Relaxed structures: Mo(110) on Zr-ended Zr2SnC(0001) (211 MAX structure)

The metal film is strained to fit the substrate, and the learned potential PET-MAD placed it. DFT then relaxed the substrate's upper half and the film's two nearest planes, with the rest of the film rigid.

The substrate's slab alone (16 C, 16 Sn and 32 Zr atoms), relaxed in r2SCAN+rVV10:
64
Lattice="-3.3655 5.8292 0 -10.0966 -5.8292 0 0 0 32.6769" pbc="T T F"
Sn -10.097 -3.885 5.5
Sn -6.731 -3.885 5.5
Sn -11.78 -0.97 5.5
Sn -8.414 -0.97 5.5
Sn -5.049 -0.97 5.5
Sn -1.683 -0.97 5.5
Sn -6.731 1.945 5.5
Sn -3.366 1.944 5.5
Zr -8.414 -4.858 8.073
Zr -10.096 -1.943 8.073
Zr -6.731 -1.944 8.073
Zr -3.365 -1.944 8.073
Zr -8.414 0.971 8.073
Zr -5.048 0.971 8.073
Zr -1.683 0.971 8.073
Zr -3.365 3.886 8.073
C -8.414 -2.914 9.316
C -5.048 -2.914 9.316
C -10.097 0 9.316
C -6.731 0 9.316
C -3.366 0 9.316
C 0 0 9.316
C -5.048 2.915 9.316
C -1.683 2.915 9.316
Zr -10.096 -3.886 10.563
Zr -6.731 -3.886 10.563
Zr -11.779 -0.971 10.563
Zr -8.414 -0.971 10.563
Zr -5.048 -0.972 10.563
Zr -1.683 -0.971 10.563
Zr -6.731 1.943 10.563
Zr -3.365 1.943 10.563
Sn -8.414 -4.858 12.969
Sn -10.097 -1.943 12.969
Sn -6.731 -1.943 12.969
Sn -3.365 -1.943 12.969
Sn -8.414 0.972 12.969
Sn -5.048 0.972 12.969
Sn -1.683 0.972 12.969
Sn -3.366 3.886 12.969
Zr -10.098 -3.89 15.391
Zr -11.781 -0.976 15.391
Zr -8.415 -0.976 15.391
Zr -5.05 -0.976 15.391
Zr -10.098 1.939 15.391
Zr -6.733 1.939 15.391
Zr -3.367 1.939 15.391
Zr -5.05 4.853 15.391
C -8.415 -2.919 16.645
C -10.098 -0.004 16.645
C -6.733 -0.004 16.645
C -3.367 -0.004 16.645
C -8.415 2.91 16.645
C -5.05 2.91 16.645
C -1.684 2.91 16.645
C -3.367 5.825 16.645
Zr -10.098 -1.947 17.868
Zr -6.733 -1.947 17.868
Zr -11.781 0.967 17.868
Zr -8.415 0.967 17.868
Zr -5.05 0.967 17.868
Zr -1.684 0.967 17.868
Zr -6.733 3.882 17.868
Zr -3.367 3.882 17.868

The strained film alone (44 Mo atoms), relaxed in r2SCAN+rVV10:
44
Lattice="-3.3655 5.8292 0 -10.0966 -5.8292 0 0 0 32.6769" pbc="T T F"
Mo -9.175 -4.569 20.202
Mo -6.115 -3.51 20.202
Mo -11.316 -2.98 20.202
Mo -8.257 -1.92 20.202
Mo -5.197 -0.86 20.202
Mo -10.399 -0.33 20.202
Mo -2.138 0.2 20.202
Mo -7.339 0.73 20.202
Mo -4.28 1.79 20.202
Mo -6.421 3.38 20.202
Mo -3.362 4.439 20.202
Mo -7.648 -4.035 22.318
Mo -9.789 -2.445 22.318
Mo -6.73 -1.385 22.318
Mo -11.931 -0.855 22.318
Mo -3.67 -0.325 22.318
Mo -8.872 0.205 22.318
Mo -0.611 0.735 22.318
Mo -5.812 1.264 22.318
Mo -2.752 2.324 22.318
Mo -7.954 2.854 22.318
Mo -4.894 3.914 22.318
Mo -9.181 -4.565 24.544
Mo -6.121 -3.505 24.544
Mo -11.322 -2.975 24.544
Mo -8.263 -1.915 24.544
Mo -5.203 -0.855 24.544
Mo -10.404 -0.325 24.544
Mo -2.144 0.205 24.544
Mo -7.345 0.735 24.544
Mo -4.285 1.794 24.544
Mo -6.427 3.384 24.544
Mo -3.367 4.444 24.544
Mo -7.651 -4.035 26.767
Mo -9.792 -2.445 26.767
Mo -6.733 -1.385 26.767
Mo -11.934 -0.855 26.767
Mo -3.673 -0.325 26.767
Mo -8.875 0.204 26.767
Mo -0.614 0.734 26.767
Mo -5.815 1.264 26.767
Mo -2.756 2.324 26.767
Mo -7.957 2.854 26.767
Mo -4.897 3.914 26.767
